Relaxed structures: Mg4Au4Al3Ga

In Mg4Au4Al3Ga, every Al atom was replaced by Cd, Sn or Hg. Each began in the structure of Mg4Au4Al3Ga, and the atoms and the lattice relaxed within its symmetry.

Mg4Au4Al3Ga (P-43m), relaxed in TM (VASP):
{"group": "P-43m", "cell": {"a": 6.165}, "sites": [["Al", "3c", 0, 0.5, 0.5], ["Au", "4e", 0.2522, 0.2522, 0.2522], ["Ga", "1a", 0, 0, 0], ["Mg", "1b", 0.5, 0.5, 0.5], ["Mg", "3d", 0, 0, 0.5]]}

Mg4Au4Al3Ga (P-43m), relaxed in AM05 (SIESTA):
{"group": "P-43m", "cell": {"a": 6.199}, "sites": [["Al", "3c", 0, 0.5, 0.5], ["Au", "4e", 0.2529, 0.2529, 0.2529], ["Ga", "1a", 0, 0, 0], ["Mg", "1b", 0.5, 0.5, 0.5], ["Mg", "3d", 0, 0, 0.5]]}

Mg4Au4Cd3Ga (P-43m), relaxed in PBEsol (our DFT code):
{"group": "P-43m", "cell": {"a": 6.351}, "sites": [["Au", "4e", 0.2394, 0.2394, 0.2394], ["Cd", "3c", 0, 0.5, 0.5], ["Ga", "1a", 0, 0, 0], ["Mg", "1b", 0.5, 0.5, 0.5], ["Mg", "3d", 0, 0, 0.5]]}

Mg4Au4Cd3Ga (P-43m), relaxed in TM (VASP):
{"group": "P-43m", "cell": {"a": 6.345}, "sites": [["Au", "4e", 0.2389, 0.2389, 0.2389], ["Cd", "3c", 0, 0.5, 0.5], ["Ga", "1a", 0, 0, 0], ["Mg", "1b", 0.5, 0.5, 0.5], ["Mg", "3d", 0, 0, 0.5]]}

Mg4Au4GaSn3 (P-43m), relaxed in PBEsol (our DFT code):
{"group": "P-43m", "cell": {"a": 6.363}, "sites": [["Au", "4e", 0.2438, 0.2438, 0.2438], ["Ga", "1a", 0, 0, 0], ["Mg", "1b", 0.5, 0.5, 0.5], ["Mg", "3d", 0, 0, 0.5], ["Sn", "3c", 0, 0.5, 0.5]]}

Mg4Au4GaSn3 (P-43m), relaxed in TM (VASP):
{"group": "P-43m", "cell": {"a": 6.347}, "sites": [["Au", "4e", 0.2434, 0.2434, 0.2434], ["Ga", "1a", 0, 0, 0], ["Mg", "1b", 0.5, 0.5, 0.5], ["Mg", "3d", 0, 0, 0.5], ["Sn", "3c", 0, 0.5, 0.5]]}

Mg4Au4GaHg3 (P-43m), relaxed in PBEsol (our DFT code):
{"group": "P-43m", "cell": {"a": 6.367}, "sites": [["Au", "4e", 0.2359, 0.2359, 0.2359], ["Ga", "1a", 0, 0, 0], ["Hg", "3c", 0, 0.5, 0.5], ["Mg", "1b", 0.5, 0.5, 0.5], ["Mg", "3d", 0, 0, 0.5]]}

Mg4Au4GaHg3 (P-43m), relaxed in TM (VASP):
{"group": "P-43m", "cell": {"a": 6.366}, "sites": [["Au", "4e", 0.2353, 0.2353, 0.2353], ["Ga", "1a", 0, 0, 0], ["Hg", "3c", 0, 0.5, 0.5], ["Mg", "1b", 0.5, 0.5, 0.5], ["Mg", "3d", 0, 0, 0.5]]}

Mg4Au4GaHg3 (P-43m), relaxed in HSE06 (our DFT code):
{"group": "P-43m", "cell": {"a": 6.432}, "sites": [["Au", "4e", 0.2353, 0.2353, 0.2353], ["Ga", "1a", 0, 0, 0], ["Hg", "3c", 0, 0.5, 0.5], ["Mg", "1b", 0.5, 0.5, 0.5], ["Mg", "3d", 0, 0, 0.5]]}

Mg4Au4GaHg3 (P-43m), relaxed in AM05 (SIESTA):
{"group": "P-43m", "cell": {"a": 6.394}, "sites": [["Au", "4e", 0.2377, 0.2377, 0.2377], ["Ga", "1a", 0, 0, 0], ["Hg", "3c", 0, 0.5, 0.5], ["Mg", "1b", 0.5, 0.5, 0.5], ["Mg", "3d", 0, 0, 0.5]]}

Mg4Au4GaSn3 (P-43m), held on the lattice of Mg4Au4Al3Ga, relaxed in r2SCAN (our DFT code):
{"group": "P-43m", "cell": {"a": 6.192}, "sites": [["Au", "4e", 0.2432, 0.2432, 0.2432], ["Ga", "1a", 0, 0, 0], ["Mg", "1b", 0.5, 0.5, 0.5], ["Mg", "3d", 0, 0, 0.5], ["Sn", "3c", 0, 0.5, 0.5]]}

Mg4Au4GaSn3 (P-43m), held on the lattice of Mg4Au4Al3Ga, relaxed in PBEsol (our DFT code):
{"group": "P-43m", "cell": {"a": 6.179}, "sites": [["Au", "4e", 0.2431, 0.2431, 0.2431], ["Ga", "1a", 0, 0, 0], ["Mg", "1b", 0.5, 0.5, 0.5], ["Mg", "3d", 0, 0, 0.5], ["Sn", "3c", 0, 0.5, 0.5]]}

Mg4Au4GaSn3 (P-43m), held on the lattice of Mg4Au4Al3Ga, relaxed in TM (VASP):
{"group": "P-43m", "cell": {"a": 6.165}, "sites": [["Au", "4e", 0.2429, 0.2429, 0.2429], ["Ga", "1a", 0, 0, 0], ["Mg", "1b", 0.5, 0.5, 0.5], ["Mg", "3d", 0, 0, 0.5], ["Sn", "3c", 0, 0.5, 0.5]]}
